Relaxed structures: R-3 MgTiO3(10-14) on Fm-3m GeTe(110)

2 cells of MgTiO3(10-14) on 3 of GeTe(110), with [20-2-1] along [1-1-2]; the film is strained by +2.1% and −1.9% in the plane and +0.3% along its normal. The learned potential PET-MAD placed the film on the substrate, for up to three pairs of terminations. DFT then relaxed up to 6 Å on each side of the interface, with the rest of the substrate held and the rest of the film rigid, and the same atoms of each slab alone.

The interface (33 Ge, 28 Mg, 84 O, 33 Te and 28 Ti atoms), relaxed in r2SCAN+rVV10:
206
Lattice="4.2036 5.9447 0 -8.4071 5.9447 0 0 0 56" pbc="T T F"
Te 0.003 2.885 7.207
Te -4.201 8.83 7.207
Te 0.002 8.83 7.207
Ge 0.003 0.172 7.5
Ge -4.2 6.117 7.5
Ge 0.003 6.117 7.5
Ge -2.098 3.04 9.094
Ge 2.106 3.04 9.094
Ge -2.098 8.985 9.094
Te -6.303 5.878 9.337
Te -2.099 5.878 9.337
Te 2.104 5.878 9.337
Te 0 2.919 11.537
Te -4.204 8.864 11.537
Te 0 8.864 11.537
Ge 0.002 0.193 11.62
Ge -4.202 6.138 11.62
Ge 0.002 6.138 11.62
Ge -2.102 2.972 13.573
Ge 2.102 2.972 13.573
Te -6.305 5.945 13.573
Te -2.102 5.945 13.573
Te 2.102 5.945 13.573
Ge -2.102 8.917 13.573
Ge 0 0 15.675
Te -4.204 2.972 15.675
Te 0 2.972 15.675
Ge -4.204 5.945 15.675
Ge 0 5.945 15.675
Te -4.204 8.917 15.675
Ge -2.102 2.972 17.777
Ge 2.102 2.972 17.777
Te -6.305 5.945 17.777
Te -2.102 5.945 17.777
Te 2.102 5.945 17.777
Ge -2.102 8.917 17.777
Ge 0 0 19.878
Te -4.204 2.972 19.878
Te 0 2.972 19.878
Ge -4.204 5.945 19.878
Ge 0 5.945 19.878
Te -4.204 8.917 19.878
Ge -2.102 2.972 21.98
Ge 2.102 2.972 21.98
Te -6.305 5.945 21.98
Te -2.102 5.945 21.98
Te 2.102 5.945 21.98
Ge -2.102 8.917 21.98
Ge 0.043 0.242 23.93
Te -0.002 2.966 23.979
Ge -4.079 6.167 24.036
Ge 0.009 6.176 23.953
Te -4.191 8.917 24.015
Te -4.182 2.957 24.056
Te -6.314 5.93 26.231
Te -2.131 5.965 26.192
Ge 2.054 3.14 26.34
Ge -2.171 9.021 26.292
Ge -2.102 3.173 26.354
Te 2.195 5.964 26.435
Ge -4.174 6.2 28.024
Ge 0.135 0.29 28.145
Te -4.189 3.077 28.144
Te -4.31 8.858 28.12
Te 0.096 2.972 28.319
Ge 0.359 6.398 28.573
O 1.539 6.886 30.014
O -2.588 9.955 30.157
O -1.928 3.696 30.834
O -6.088 6.633 30.785
O -1.013 7.494 30.815
O -5.191 10.484 30.826
Ti -3.346 2.608 31.079
Ti -7.495 5.506 31.073
Mg -5.429 8.529 31.112
Mg -1.23 5.573 31.238
Mg -0.183 2.913 31.538
Ti 2.165 5.838 31.464
Ti -2.096 8.826 31.465
Mg -4.413 5.883 31.619
O -0.388 0.943 31.722
O -4.559 3.899 31.78
O 0.531 4.848 31.778
O -3.695 7.812 31.79
O 1.308 7.552 32.555
O -2.884 10.528 32.612
O 1.69 2.68 32.717
O -2.538 5.66 32.753
O -0.836 3.342 33.506
O 2.504 5.324 33.463
O -5.042 6.301 33.537
O -1.702 8.287 33.489
Mg -1.156 1.363 33.8
Mg -5.366 4.319 33.834
Ti 0.945 4.358 33.783
Ti -3.256 7.337 33.811
Ti -2.011 4.632 34.218
Ti -6.219 7.613 34.199
Mg 0.1 7.617 34.198
Mg -4.117 10.596 34.213
O -0.222 5.644 34.5
O -7.768 6.649 34.55
O -4.432 8.62 34.511
O -3.557 3.665 34.557
O 1.447 3.321 35.249
O -2.75 6.288 35.268
O 1.862 7.391 35.468
O -2.35 10.365 35.478
O -1.55 4.081 36.194
O 3.529 5.064 36.198
O -5.754 7.053 36.194
O -0.674 8.037 36.198
Ti -3.094 3.096 36.526
Ti -7.297 6.069 36.526
Mg -0.979 6.065 36.524
Mg -5.182 9.037 36.524
Mg 0.255 3.387 36.93
Mg -3.949 6.359 36.93
Ti 2.371 6.355 36.928
Ti -1.833 9.328 36.928
O -0.052 1.415 37.255
O -4.255 4.388 37.255
O 0.826 5.371 37.259
O -3.378 8.344 37.259
O -2.594 2.059 37.992
O -6.798 5.031 37.992
O 2.031 3.163 38.179
O -2.172 6.135 38.179
O -0.514 3.805 38.914
O 2.814 5.794 38.911
O -4.718 6.777 38.914
O -1.39 8.766 38.911
Mg -0.818 1.833 39.241
Mg -5.022 4.806 39.241
Ti 1.27 4.81 39.242
Ti -2.933 7.782 39.242
Ti -1.672 5.096 39.644
Ti -5.876 8.068 39.644
Mg 0.415 8.072 39.647
Mg -3.788 11.044 39.647
O -3.217 4.112 39.976
O 0.109 6.101 39.972
O -7.421 7.085 39.976
O -4.095 9.073 39.972
O 1.77 3.772 40.709
O -2.434 6.744 40.709
O -2.012 1.904 40.895
O -6.215 4.876 40.895
O -1.229 4.535 41.628
O 3.85 5.518 41.631
O -5.433 7.507 41.628
O -0.353 8.491 41.631
Ti -2.773 3.55 41.959
Ti -6.976 6.523 41.959
Mg -0.657 6.519 41.957
Mg -4.861 9.491 41.957
Mg 0.576 3.841 42.364
Mg -3.628 6.813 42.364
Ti 2.692 6.809 42.361
Ti -1.512 9.782 42.361
O 0.27 1.869 42.688
O -3.934 4.842 42.688
O 1.147 5.825 42.692
O -3.056 8.798 42.692
O -2.273 2.513 43.426
O -6.477 5.485 43.426
O 2.341 3.615 43.62
O -1.863 6.587 43.62
O 3.156 6.238 44.329
O -1.048 9.211 44.329
O -0.184 4.264 44.382
O -4.388 7.237 44.382
Mg -0.504 2.288 44.669
Mg -4.707 5.261 44.669
Ti 1.604 5.276 44.666
Ti -2.6 8.249 44.666
Mg -3.447 2.634 45.085
Ti -1.375 5.543 45.091
Mg -7.651 5.607 45.085
Ti -5.579 8.515 45.091
O 0.436 6.58 45.348
O -3.767 9.552 45.348
O -2.919 4.603 45.423
O -7.122 7.575 45.423
O 2.123 4.256 46.141
O -2.081 7.228 46.141
O -1.718 2.351 46.296
O -5.921 5.324 46.296
O -0.927 5.091 47.116
O -5.131 8.063 47.116
O -0.022 0.056 47.19
O -4.225 3.029 47.19
Mg -0.164 6.994 47.245
Mg -4.367 9.966 47.245
Ti -2.523 4.043 47.507
Ti -6.726 7.016 47.507
Mg 0.812 4.322 47.667
Mg -3.392 7.295 47.667
Ti -1.294 1.44 47.81
Ti -5.497 4.412 47.81
O 1.501 6.226 48.118
O -2.703 9.198 48.118
O 0.601 2.39 48.157
O -3.603 5.362 48.157
O -1.92 2.937 48.787
O -6.124 5.909 48.787

The strained slab of R-3 MgTiO3(10-14) alone (28 Mg, 84 O and 28 Ti atoms), relaxed in r2SCAN+rVV10:
140
Lattice="4.2036 5.9447 0 -8.4071 5.9447 0 0 0 32" pbc="T T F"
O 1.519 6.97 6.655
O -2.685 9.942 6.655
O -1.9 3.682 7.329
O 3.206 4.542 7.287
O -6.104 6.654 7.329
O -0.997 7.514 7.287
Ti -3.303 2.521 7.629
Ti -7.507 5.494 7.63
Mg -1.205 5.589 7.773
Mg -5.409 8.561 7.773
Ti 2.137 5.868 7.934
Ti -2.067 8.84 7.934
Mg -0.236 2.915 8.191
Mg -4.439 5.888 8.191
O -0.379 0.936 8.257
O -4.583 3.909 8.257
O 0.529 4.826 8.329
O -3.675 7.798 8.329
O 1.321 7.562 9.147
O -2.882 10.534 9.147
O 1.684 2.68 9.294
O -2.52 5.653 9.294
O 2.525 5.314 10.01
O -1.679 8.286 10.01
O -0.835 3.326 10.093
O -5.038 6.298 10.093
Ti 0.976 4.372 10.34
Ti -3.227 7.344 10.34
Mg -1.155 1.335 10.367
Mg -5.359 4.307 10.367
Ti -2.003 4.636 10.772
Ti -6.206 7.608 10.772
Mg 0.101 7.622 10.769
Mg -4.103 10.594 10.769
O -3.553 3.672 11.11
O -0.21 5.647 11.052
O -7.757 6.645 11.111
O -4.414 8.619 11.052
O 1.466 3.325 11.812
O -2.738 6.297 11.812
O 1.866 7.392 12.027
O -2.337 10.364 12.027
O -1.542 4.084 12.749
O -5.745 7.057 12.749
O 3.538 5.068 12.752
O -0.666 8.04 12.752
Ti -3.085 3.1 13.08
Ti -7.288 6.072 13.08
Mg -0.97 6.068 13.078
Mg -5.173 9.041 13.078
Mg 0.264 3.39 13.485
Mg -3.94 6.363 13.485
Ti 2.38 6.359 13.482
Ti -1.824 9.331 13.482
O -0.043 1.419 13.81
O -4.246 4.391 13.81
O 0.835 5.375 13.813
O -3.369 8.347 13.813
O -2.585 2.063 14.547
O -6.789 5.035 14.547
O 2.04 3.167 14.733
O -2.163 6.139 14.733
O -0.505 3.809 15.469
O 2.823 5.798 15.466
O -4.709 6.781 15.469
O -1.381 8.77 15.466
Mg -0.809 1.837 15.795
Mg -5.013 4.809 15.795
Ti 1.279 4.813 15.797
Ti -2.924 7.786 15.797
Ti -1.663 5.1 16.199
Ti -5.867 8.072 16.199
Mg 0.424 8.076 16.201
Mg -3.779 11.048 16.201
O -3.208 4.116 16.53
O 0.118 6.104 16.526
O -7.412 7.088 16.53
O -4.086 9.077 16.526
O 1.779 3.776 17.263
O -2.425 6.748 17.263
O -2.003 1.907 17.45
O -6.206 4.88 17.45
O -1.22 4.538 18.182
O 3.859 5.522 18.186
O -5.424 7.511 18.182
O -0.344 8.494 18.186
Ti -2.764 3.554 18.514
Ti -6.967 6.527 18.514
Mg -0.649 6.522 18.512
Mg -4.852 9.495 18.512
Mg 0.585 3.844 18.918
Mg -3.619 6.817 18.918
Ti 2.701 6.813 18.915
Ti -1.503 9.785 18.915
O 0.279 1.873 19.243
O -3.925 4.845 19.243
O 1.156 5.829 19.247
O -3.048 8.802 19.247
O -2.264 2.517 19.98
O -6.468 5.489 19.98
O 2.35 3.618 20.175
O -1.854 6.591 20.175
O -0.175 4.268 20.937
O 3.165 6.242 20.883
O -4.379 7.24 20.937
O -1.039 9.214 20.883
Mg -0.495 2.292 21.224
Mg -4.698 5.264 21.224
Ti 1.613 5.28 21.22
Ti -2.591 8.253 21.22
Mg -3.438 2.638 21.64
Ti -1.366 5.546 21.646
Mg -7.642 5.61 21.64
Ti -5.57 8.519 21.646
O 0.445 6.584 21.903
O -3.758 9.556 21.903
O -2.91 4.606 21.978
O -7.113 7.579 21.978
O 2.132 4.26 22.696
O -2.072 7.232 22.696
O -1.709 2.355 22.851
O -5.912 5.327 22.851
O -0.013 0.06 23.744
O -4.216 3.032 23.744
O -0.918 5.095 23.671
O -5.122 8.067 23.671
Mg -0.155 6.998 23.8
Mg -4.358 9.97 23.8
Ti -2.514 4.047 24.061
Ti -6.718 7.019 24.061
Mg 0.821 4.326 24.222
Mg -3.383 7.299 24.222
Ti -1.285 1.443 24.364
Ti -5.488 4.416 24.364
O 0.61 2.393 24.711
O -3.594 5.366 24.711
O 1.51 6.229 24.673
O -2.694 9.202 24.673
O -1.911 2.94 25.341
O -6.115 5.913 25.341
